Tetragonal BaCaLaNbO6 from first principles

BaCaLaNbO6 was derived from Ba2LaNbO6 (I4/m; itself a constructed crystal) by replacing 50% of the Ba by Ca in an ordered pattern.

We optimised the atoms and lattice with plane-wave r2SCAN in our DFT code, keeping the symmetry. We then ran the hybrid HSE06 (VASP) on the result. For comparison we relaxed it with PBEsol (our DFT code).

Computing times, on virtual CPUs of a shared AMD EPYC server
Method | k-points | One run
r2SCAN (our DFT code) | 6×6×6 | 94 s on 1 CPU
PBEsol (our DFT code) | 6×6×6 | 42 s on 1 CPU
r2SCAN+D3(BJ)-ATM (our DFT code) | 6×6×6 | 56 s on 1 CPU
HISS (our DFT code) | 3×3×3 | 61 s on 1 CPU
HSE06 (VASP) | 3×3×3 | not given
HSE06+BSE (VASP) | 5×5×5 | not given
One run is the wall time to compute the 10-atom cell from scratch, at fixed geometry with those k-points, plus any analysis of its bands, orbitals and charges, which differs between methods. The time of a method with +BSE in its name includes its semilocal bands and screening, but not the run whose gap it borrows.

A machine-learned potential finds that this structure, once disturbed, distorts and gains at least 28 meV per atom.

The crystal is tetragonal (I-4). Its primitive cell in JSON:
{"lattice_angstrom": [[-2.953, 2.953, 4.3503], [2.953, -2.953, 4.3503], [2.953, 2.953, -4.3503]], "species": ["O", "O", "O", "O", "O", "O", "Nb", "Ca", "Ba", "La"], "fractional": [[0.2684, 0.2684, 0.0], [0.7316, 0.7316, 0.0], [0.3767, 0.2275, 0.5505], [0.677, 0.8262, 0.4495], [0.1738, 0.6233, 0.8508], [0.7725, 0.323, 0.1492], [0.5, 0.5, 0.0], [0.75, 0.25, 0.5], [0.25, 0.75, 0.5], [0.0, 0.0, 0.0]]}

Method | Band gap (eV) | Formation energy (eV/atom) | Volume per atom (Å³) | Mean electronic permittivity
r2SCAN | 3.98 | −3.236 | 15.17 | 4.46
HSE06 | 5.01 | n/a | n/a | n/a
PBEsol | 3.53 | −3.044 | 14.86 | 4.91

In r2SCAN the gap is indirect; the valence edge is mainly O p.

At 0 K, r2SCAN finds it unstable, with imaginary vibration at the zone centre (down to 144i cm⁻¹).